Relaxed structures from a DFT study of Al on Si's site at the Frank partial of interstitial type in Si (Fd-3m)

They can include metastable forms and reference structures, such as a clean host or a free molecule. Learned potentials proposed many of the starting structures, and made any amorphous part.

The defect in the dipole's cell (AlSi623, charge -1), relaxed in r2SCAN:
624
Lattice="20.0514 -20.3168 -0.0005 20.2121 20.3168 -0.0013 0 0 15.3992" pbc="T T T"
Si 25.355 -12.393 0.017
Si 18.647 -9.761 0.017
Si 14.113 -9.169 0.004
Si 20.895 -9.01 0.037
Si 14.134 -6.776 0.042
Si 25.561 6.788 0.04
Si 18.797 9.021 0.036
Si 25.578 9.179 0.001
Si 21.045 9.772 0.015
Si 14.335 12.402 0.018
Si 25.369 -10.051 0.054
Si 27.653 -9.52 0.097
Si 27.65 -7.14 0.112
Si 20.923 -6.658 0.075
Si 29.922 -6.584 0.105
Si 23.201 -5.968 0.095
Si 16.368 -5.901 0.066
Si 29.937 -4.207 0.145
Si 23.251 -3.59 0.133
Si 16.383 -3.52 0.116
Si 11.8 -2.814 0.119
Si 18.662 -2.739 0.125
Si 21.035 2.75 0.122
Si 27.868 2.838 0.086
Si 23.312 3.533 0.111
Si 16.45 3.604 0.136
Si 23.326 5.913 0.062
Si 16.494 5.981 0.096
Si 9.776 6.563 0.128
Si 18.773 6.67 0.075
Si 12.041 7.144 0.114
Si 12.037 9.525 0.096
Si 14.321 10.059 0.055
Si 25.536 -2.875 0.159
Si 18.71 -0.366 0.188
Si 25.497 -0.445 0.235
Si 20.985 0.377 0.186
Si 14.164 2.894 0.164
Si 9.757 4.166 0.173
Si 14.175 0.472 0.277
Si 11.915 -0.296 0.423
Si 27.728 0.354 0.37
Si 8.303 -1.341 1.473
Si 31.337 1.303 1.542
Si 6.016 -1.137 1.598
Si 33.635 1.139 1.615
Si 35.844 -1.945 1.739
Si 33.732 -1.122 1.661
Si 5.956 1.125 1.655
Si 3.846 1.956 1.739
Si 37.811 1.976 1.737
Si 22.09 18.35 1.732
Si 19.746 -19.147 1.752
Si 17.557 -15.999 1.839
Si 6.387 -4.769 1.839
Si 8.505 -3.637 1.839
Si 31.168 3.617 1.846
Si 33.287 4.765 1.844
Si 22.131 16.008 1.834
Si 19.943 19.158 1.751
Si 24.117 -16.061 1.868
Si 19.751 -15.206 1.855
Si 26.441 -13.25 1.942
Si 13.072 -13.222 1.871
Si 19.75 -12.875 1.898
Si 15.255 -12.239 1.889
Si 21.984 -12.146 1.918
Si 15.27 -9.88 1.926
Si 10.807 -9.579 1.892
Si 17.498 -9.021 1.946
Si 10.856 -7.2 1.887
Si 33.327 -4.727 1.9
Si 35.622 -4.245 1.867
Si 6.361 4.741 1.896
Si 28.838 7.206 1.889
Si 22.193 9.032 1.943
Si 28.886 9.585 1.891
Si 24.421 9.89 1.923
Si 17.704 12.156 1.917
Si 24.43 12.246 1.885
Si 19.938 12.885 1.895
Si 26.614 13.221 1.865
Si 13.25 13.263 1.942
Si 19.936 15.217 1.853
Si 28.739 -10.437 2.025
Si 22.007 -9.812 1.959
Si 24.28 -9.185 1.981
Si 31 -7.495 2.032
Si 24.304 -6.823 2.015
Si 17.519 -6.658 1.986
Si 26.579 -6.199 2.038
Si 12.977 -6.034 1.97
Si 19.781 -5.881 2.004
Si 12.968 -3.597 2.033
Si 19.817 -3.517 2.045
Si 15.228 -2.737 2.047
Si 24.468 2.75 2.042
Si 19.882 3.529 2.044
Si 26.728 3.607 2.028
Si 19.915 5.893 2.003
Si 26.716 6.042 1.968
Si 13.107 6.208 2.043
Si 22.177 6.67 1.984
Si 15.387 6.828 2.017
Si 8.693 7.5 2.037
Si 15.408 9.192 1.982
Si 17.684 9.82 1.958
Si 10.955 10.445 2.025
Si 26.649 -3.797 2.064
Si 28.945 -3.203 2.081
Si 22.106 -2.785 2.061
Si 22.132 -0.408 2.117
Si 17.57 0.422 2.12
Si 17.594 2.798 2.063
Si 10.791 3.157 2.133
Si 13.07 3.801 2.079
Si 15.304 -0.341 2.174
Si 24.399 0.355 2.162
Al 28.817 -0.711 2.369
Si 10.878 0.719 2.423
Si 8.828 -0.07 3.335
Si 5.038 -1.927 3.545
Si 30.887 0.065 3.469
Si 32.573 -1.572 3.608
Si 2.884 -1.158 3.647
Si 36.799 1.17 3.648
Si 7.155 1.595 3.575
Si 34.639 1.93 3.553
Si 20.76 -18.344 3.681
Si 36.841 -1.144 3.666
Si 2.846 1.155 3.663
Si 18.928 18.356 3.68
Si 20.83 -16.001 3.775
Si 23.046 -15.262 3.796
Si 16.458 -15.233 3.768
Si 16.426 -12.91 3.809
Si 23.077 -12.949 3.84
Si 18.639 -12.101 3.826
Si 11.955 -10.237 3.818
Si 9.707 -6.544 3.802
Si 5.183 -4.217 3.755
Si 9.728 -4.153 3.787
Si 32.249 -3.859 3.822
Si 7.444 3.881 3.817
Si 29.956 4.163 3.793
Si 34.502 4.221 3.756
Si 29.986 6.552 3.806
Si 32.118 7.716 3.798
Si 27.74 10.246 3.816
Si 21.05 12.113 3.824
Si 27.785 12.61 3.795
Si 23.263 12.921 3.806
Si 16.613 12.961 3.839
Si 23.226 15.243 3.765
Si 16.643 15.275 3.795
Si 18.859 16.014 3.773
Si 25.357 -12.39 3.867
Si 25.373 -10.047 3.904
Si 18.648 -9.759 3.867
Si 27.657 -9.514 3.946
Si 14.114 -9.167 3.853
Si 20.897 -9.007 3.886
Si 14.134 -6.775 3.891
Si 20.926 -6.655 3.925
Si 23.205 -5.962 3.943
Si 16.368 -5.9 3.915
Si 23.327 5.912 3.913
Si 16.494 5.981 3.945
Si 18.773 6.67 3.924
Si 25.561 6.788 3.89
Si 18.797 9.021 3.886
Si 25.578 9.179 3.85
Si 12.037 9.525 3.946
Si 21.045 9.772 3.865
Si 14.321 10.059 3.904
Si 14.334 12.402 3.867
Si 27.657 -7.131 3.958
Si 29.926 -6.559 3.978
Si 29.937 -4.17 4
Si 23.263 -3.583 3.979
Si 16.384 -3.519 3.965
Si 25.552 -2.863 3.995
Si 11.799 -2.814 3.968
Si 18.662 -2.738 3.973
Si 18.712 -0.365 4.036
Si 20.987 0.376 4.035
Si 21.036 2.75 3.973
Si 27.879 2.835 3.982
Si 14.164 2.894 4.013
Si 23.314 3.531 3.961
Si 16.45 3.604 3.985
Si 9.756 4.166 4.023
Si 9.776 6.563 3.977
Si 12.04 7.143 3.964
Si 25.544 -0.43 4.12
Si 14.174 0.472 4.126
Si 11.914 -0.296 4.273
Si 27.794 0.359 4.294
Si 8.303 -1.341 5.322
Si 6.015 -1.137 5.448
Si 31.442 1.369 5.367
Si 33.766 -1.114 5.537
Si 5.955 1.125 5.505
Si 33.716 1.149 5.487
Si 19.745 -19.146 5.601
Si 35.868 -1.948 5.606
Si 3.845 1.956 5.589
Si 37.808 1.978 5.585
Si 22.089 18.351 5.582
Si 19.941 19.159 5.601
Si 24.117 -16.061 5.718
Si 17.557 -15.996 5.688
Si 19.752 -15.204 5.704
Si 13.081 -13.209 5.719
Si 19.753 -12.872 5.747
Si 15.262 -12.232 5.739
Si 10.808 -9.577 5.741
Si 10.856 -7.199 5.737
Si 6.387 -4.769 5.689
Si 33.33 -4.728 5.743
Si 35.627 -4.247 5.72
Si 8.505 -3.637 5.688
Si 31.191 3.659 5.692
Si 6.361 4.741 5.745
Si 33.307 4.783 5.694
Si 28.837 7.212 5.739
Si 28.886 9.589 5.741
Si 24.43 12.247 5.735
Si 19.938 12.886 5.745
Si 26.614 13.222 5.715
Si 19.936 15.217 5.702
Si 22.13 16.01 5.683
Si 26.441 -13.25 5.791
Si 21.987 -12.143 5.767
Si 15.272 -9.875 5.775
Si 22.011 -9.807 5.808
Si 24.286 -9.177 5.83
Si 17.5 -9.019 5.795
Si 17.52 -6.657 5.836
Si 12.977 -6.034 5.819
Si 26.713 6.056 5.825
Si 22.176 6.67 5.833
Si 22.193 9.032 5.793
Si 15.408 9.192 5.831
Si 17.683 9.821 5.807
Si 24.421 9.89 5.772
Si 17.704 12.156 5.766
Si 13.252 13.263 5.792
Si 28.74 -10.436 5.874
Si 31.002 -7.497 5.884
Si 24.312 -6.812 5.863
Si 26.592 -6.189 5.885
Si 19.781 -5.881 5.853
Si 26.632 -3.778 5.916
Si 12.968 -3.597 5.883
Si 19.818 -3.517 5.893
Si 22.106 -2.785 5.907
Si 15.228 -2.738 5.896
Si 24.467 2.749 5.894
Si 17.594 2.798 5.913
Si 19.882 3.529 5.893
Si 26.721 3.624 5.884
Si 13.069 3.801 5.929
Si 19.914 5.893 5.852
Si 13.107 6.208 5.892
Si 15.387 6.828 5.867
Si 8.693 7.501 5.887
Si 10.957 10.443 5.877
Si 28.91 -3.129 5.957
Si 22.12 -0.409 5.972
Si 15.304 -0.342 6.023
Si 17.57 0.421 5.968
Si 24.384 0.351 6.01
Si 10.791 3.158 5.982
Si 28.819 -0.681 6.259
Si 10.877 0.719 6.272
Si 8.828 -0.069 7.184
Si 30.865 0.091 7.204
Si 5.037 -1.927 7.395
Si 32.537 -1.579 7.438
Si 7.155 1.596 7.425
Si 34.679 1.943 7.426
Si 20.758 -18.343 7.531
Si 2.882 -1.158 7.498
Si 36.86 -1.143 7.528
Si 2.845 1.155 7.513
Si 36.828 1.171 7.514
Si 18.942 18.354 7.538
Si 20.83 -16 7.625
Si 23.046 -15.262 7.645
Si 16.466 -15.227 7.621
Si 5.183 -4.216 7.604
Si 9.728 -4.153 7.636
Si 29.964 4.165 7.639
Si 34.511 4.232 7.612
Si 32.12 7.716 7.647
Si 27.784 12.612 7.645
Si 23.226 15.244 7.614
Si 16.645 15.273 7.647
Si 18.862 16.012 7.625
Si 16.431 -12.906 7.66
Si 23.078 -12.948 7.689
Si 25.357 -12.389 7.716
Si 18.643 -12.098 7.676
Si 11.954 -10.236 7.667
Si 18.649 -9.758 7.717
Si 14.114 -9.167 7.703
Si 20.898 -9.008 7.736
Si 14.134 -6.775 7.741
Si 9.707 -6.544 7.652
Si 32.249 -3.868 7.665
Si 7.444 3.882 7.667
Si 29.985 6.554 7.654
Si 25.556 6.795 7.742
Si 18.796 9.021 7.735
Si 25.575 9.185 7.703
Si 21.044 9.773 7.714
Si 27.739 10.248 7.666
Si 21.05 12.113 7.673
Si 14.336 12.402 7.717
Si 23.262 12.923 7.655
Si 16.615 12.959 7.69
Si 25.373 -10.045 7.753
Si 27.658 -9.513 7.795
Si 27.654 -7.129 7.808
Si 20.924 -6.657 7.774
Si 29.919 -6.547 7.818
Si 23.203 -5.966 7.792
Si 16.368 -5.9 7.764
Si 23.248 -3.59 7.83
Si 16.383 -3.52 7.814
Si 11.799 -2.815 7.818
Si 18.661 -2.738 7.822
Si 21.032 2.75 7.823
Si 27.892 2.826 7.812
Si 23.311 3.531 7.809
Si 16.449 3.604 7.834
Si 23.324 5.913 7.763
Si 16.493 5.98 7.794
Si 9.776 6.563 7.827
Si 18.772 6.67 7.773
Si 12.041 7.143 7.815
Si 12.038 9.524 7.797
Si 14.321 10.058 7.755
Si 29.934 -4.147 7.853
Si 25.533 -2.879 7.853
Si 18.705 -0.365 7.888
Si 20.978 0.377 7.886
Si 14.163 2.893 7.862
Si 9.756 4.166 7.873
Si 25.52 -0.456 7.963
Si 14.173 0.471 7.974
Si 11.913 -0.296 8.122
Si 27.785 0.304 8.117
Si 8.303 -1.34 9.172
Si 31.392 1.348 9.192
Si 6.016 -1.137 9.297
Si 33.68 1.148 9.315
Si 35.845 -1.944 9.446
Si 33.734 -1.114 9.368
Si 5.954 1.125 9.355
Si 3.844 1.956 9.439
Si 37.824 1.98 9.448
Si 22.095 18.35 9.436
Si 19.756 -19.146 9.459
Si 17.561 -15.995 9.54
Si 6.387 -4.769 9.539
Si 8.505 -3.636 9.538
Si 31.186 3.646 9.542
Si 33.304 4.78 9.545
Si 22.132 16.008 9.534
Si 19.949 19.159 9.458
Si 24.117 -16.061 9.567
Si 19.755 -15.203 9.556
Si 13.078 -13.211 9.57
Si 26.441 -13.25 9.641
Si 19.754 -12.872 9.598
Si 15.261 -12.234 9.589
Si 21.988 -12.143 9.618
Si 15.271 -9.876 9.625
Si 10.808 -9.578 9.591
Si 17.5 -9.019 9.645
Si 10.856 -7.199 9.587
Si 33.328 -4.728 9.595
Si 35.624 -4.245 9.568
Si 6.361 4.741 9.595
Si 28.837 7.209 9.589
Si 22.192 9.034 9.642
Si 28.885 9.588 9.59
Si 24.418 9.896 9.622
Si 17.706 12.154 9.617
Si 24.428 12.251 9.584
Si 19.94 12.884 9.595
Si 26.614 13.223 9.565
Si 13.251 13.262 9.64
Si 19.938 15.216 9.553
Si 28.739 -10.436 9.724
Si 22.011 -9.807 9.658
Si 24.286 -9.179 9.681
Si 30.998 -7.487 9.729
Si 24.309 -6.815 9.714
Si 17.519 -6.657 9.685
Si 26.589 -6.195 9.738
Si 12.976 -6.035 9.669
Si 19.781 -5.882 9.703
Si 12.967 -3.597 9.733
Si 19.814 -3.518 9.743
Si 15.227 -2.738 9.746
Si 24.465 2.75 9.741
Si 19.878 3.53 9.742
Si 26.727 3.609 9.727
Si 19.912 5.894 9.702
Si 26.714 6.048 9.667
Si 13.107 6.205 9.741
Si 22.173 6.672 9.682
Si 15.387 6.827 9.716
Si 8.693 7.501 9.736
Si 15.409 9.191 9.681
Si 17.684 9.819 9.657
Si 10.954 10.449 9.723
Si 26.625 -3.786 9.77
Si 28.905 -3.144 9.819
Si 22.101 -2.786 9.759
Si 22.123 -0.409 9.815
Si 17.562 0.421 9.818
Si 17.591 2.798 9.762
Si 10.791 3.157 9.832
Si 13.07 3.799 9.778
Si 15.299 -0.342 9.873
Si 24.391 0.353 9.861
Si 28.816 -0.703 10.113
Si 10.878 0.718 10.122
Si 8.828 -0.07 11.034
Si 30.859 0.081 11.054
Si 5.043 -1.927 11.246
Si 32.534 -1.585 11.287
Si 2.889 -1.158 11.35
Si 7.155 1.595 11.274
Si 34.649 1.935 11.264
Si 20.765 -18.343 11.387
Si 36.841 -1.144 11.371
Si 2.85 1.155 11.367
Si 36.805 1.17 11.356
Si 18.928 18.355 11.383
Si 20.831 -16 11.476
Si 23.047 -15.262 11.496
Si 16.462 -15.231 11.471
Si 16.428 -12.909 11.51
Si 23.078 -12.948 11.54
Si 18.64 -12.101 11.526
Si 11.953 -10.237 11.518
Si 9.707 -6.544 11.502
Si 5.184 -4.217 11.455
Si 9.728 -4.153 11.486
Si 32.246 -3.872 11.518
Si 7.444 3.881 11.516
Si 29.963 4.161 11.49
Si 34.506 4.226 11.461
Si 29.985 6.552 11.504
Si 32.119 7.715 11.498
Si 25.575 9.186 11.547
Si 27.74 10.247 11.516
Si 21.05 12.112 11.524
Si 27.785 12.611 11.495
Si 23.263 12.922 11.507
Si 16.615 12.959 11.538
Si 23.227 15.243 11.465
Si 16.645 15.273 11.495
Si 18.861 16.012 11.473
Si 25.357 -12.39 11.567
Si 25.372 -10.047 11.604
Si 18.648 -9.76 11.567
Si 27.657 -9.516 11.646
Si 14.114 -9.168 11.553
Si 20.896 -9.01 11.586
Si 14.133 -6.776 11.591
Si 20.922 -6.658 11.624
Si 23.201 -5.969 11.643
Si 16.367 -5.901 11.614
Si 23.323 5.915 11.609
Si 16.493 5.98 11.645
Si 18.772 6.67 11.625
Si 25.555 6.797 11.583
Si 18.797 9.021 11.586
Si 12.038 9.521 11.641
Si 21.045 9.772 11.565
Si 14.322 10.057 11.603
Si 14.336 12.4 11.565
Si 27.653 -7.133 11.66
Si 29.918 -6.553 11.67
Si 29.931 -4.154 11.714
Si 23.244 -3.592 11.681
Si 16.382 -3.521 11.664
Si 25.53 -2.883 11.706
Si 11.799 -2.815 11.668
Si 18.659 -2.739 11.673
Si 18.702 -0.366 11.732
Si 20.972 0.378 11.727
Si 21.03 2.751 11.669
Si 27.888 2.826 11.663
Si 14.163 2.893 11.713
Si 23.307 3.534 11.657
Si 16.449 3.604 11.685
Si 9.756 4.165 11.722
Si 9.776 6.563 11.676
Si 12.041 7.141 11.661
Si 25.515 -0.459 11.815
Si 14.173 0.472 11.826
Si 11.914 -0.296 11.973
Si 27.781 0.3 11.96
Si 8.306 -1.34 13.023
Si 6.018 -1.137 13.149
Si 31.38 1.34 13.051
Si 33.725 -1.119 13.223
Si 5.958 1.125 13.206
Si 33.668 1.143 13.166
Si 19.744 -19.147 13.304
Si 35.838 -1.945 13.296
Si 3.849 1.956 13.291
Si 37.807 1.977 13.293
Si 22.091 18.351 13.282
Si 19.945 19.159 13.301
Si 24.118 -16.061 13.418
Si 17.556 -15.998 13.39
Si 19.752 -15.205 13.405
Si 13.076 -13.214 13.42
Si 19.751 -12.874 13.448
Si 15.258 -12.236 13.439
Si 10.807 -9.579 13.442
Si 10.856 -7.199 13.437
Si 6.387 -4.769 13.389
Si 33.331 -4.733 13.445
Si 35.626 -4.247 13.416
Si 8.505 -3.637 13.389
Si 31.182 3.641 13.394
Si 6.361 4.74 13.445
Si 33.3 4.776 13.395
Si 28.837 7.208 13.439
Si 28.886 9.586 13.44
Si 24.43 12.246 13.435
Si 19.939 12.885 13.445
Si 26.614 13.221 13.415
Si 19.937 15.216 13.402
Si 22.131 16.009 13.384
Si 26.441 -13.251 13.491
Si 21.986 -12.145 13.467
Si 15.27 -9.878 13.475
Si 22.009 -9.809 13.508
Si 24.284 -9.181 13.531
Si 17.498 -9.021 13.495
Si 17.518 -6.659 13.535
Si 12.977 -6.035 13.519
Si 26.708 6.057 13.508
Si 22.176 6.67 13.533
Si 22.193 9.032 13.493
Si 15.408 9.192 13.531
Si 17.684 9.82 13.507
Si 24.422 9.889 13.473
Si 17.704 12.155 13.466
Si 13.252 13.258 13.489
Si 28.738 -10.439 13.574
Si 31.002 -7.508 13.571
Si 24.307 -6.818 13.566
Si 26.586 -6.199 13.589
Si 19.779 -5.883 13.553
Si 26.622 -3.791 13.623
Si 12.968 -3.597 13.583
Si 19.813 -3.519 13.594
Si 22.1 -2.787 13.61
Si 15.228 -2.738 13.597
Si 17.593 2.798 13.613
Si 24.458 2.752 13.586
Si 19.881 3.529 13.593
Si 26.713 3.63 13.566
Si 13.07 3.801 13.628
Si 19.914 5.893 13.552
Si 13.107 6.208 13.592
Si 15.387 6.828 13.567
Si 8.693 7.498 13.586
Si 10.957 10.436 13.567
Si 28.9 -3.148 13.676
Si 22.107 -0.409 13.656
Si 15.304 -0.342 13.723
Si 17.569 0.421 13.669
Si 24.362 0.354 13.7
Si 10.791 3.158 13.682
Si 28.792 -0.701 13.958
Si 10.878 0.719 13.973
Si 8.83 -0.07 14.885
Si 30.835 0.069 14.913
Si 5.039 -1.927 15.095
Si 32.517 -1.592 15.138
Si 7.158 1.595 15.126
Si 34.635 1.93 15.117
Si 20.76 -18.344 15.232
Si 2.884 -1.159 15.198
Si 36.846 -1.144 15.216
Si 2.846 1.155 15.214
Si 36.796 1.169 15.206
Si 18.932 18.355 15.229
Si 20.829 -16.002 15.325
Si 23.046 -15.263 15.345
Si 16.457 -15.234 15.32
Si 5.183 -4.217 15.305
Si 9.729 -4.153 15.337
Si 29.954 4.154 15.339
Si 34.501 4.222 15.312
Si 32.116 7.713 15.348
Si 27.785 12.61 15.345
Si 23.226 15.242 15.314
Si 16.643 15.274 15.346
Si 18.859 16.013 15.322
Si 23.076 -12.95 15.389
Si 16.425 -12.911 15.36
Si 18.638 -12.102 15.376
Si 11.953 -10.239 15.368
Si 9.708 -6.544 15.352
Si 32.244 -3.883 15.364
Si 7.445 3.882 15.367
Si 29.984 6.545 15.355
Si 27.74 10.246 15.366
Si 21.05 12.112 15.373
Si 23.263 12.921 15.356
Si 16.614 12.96 15.388
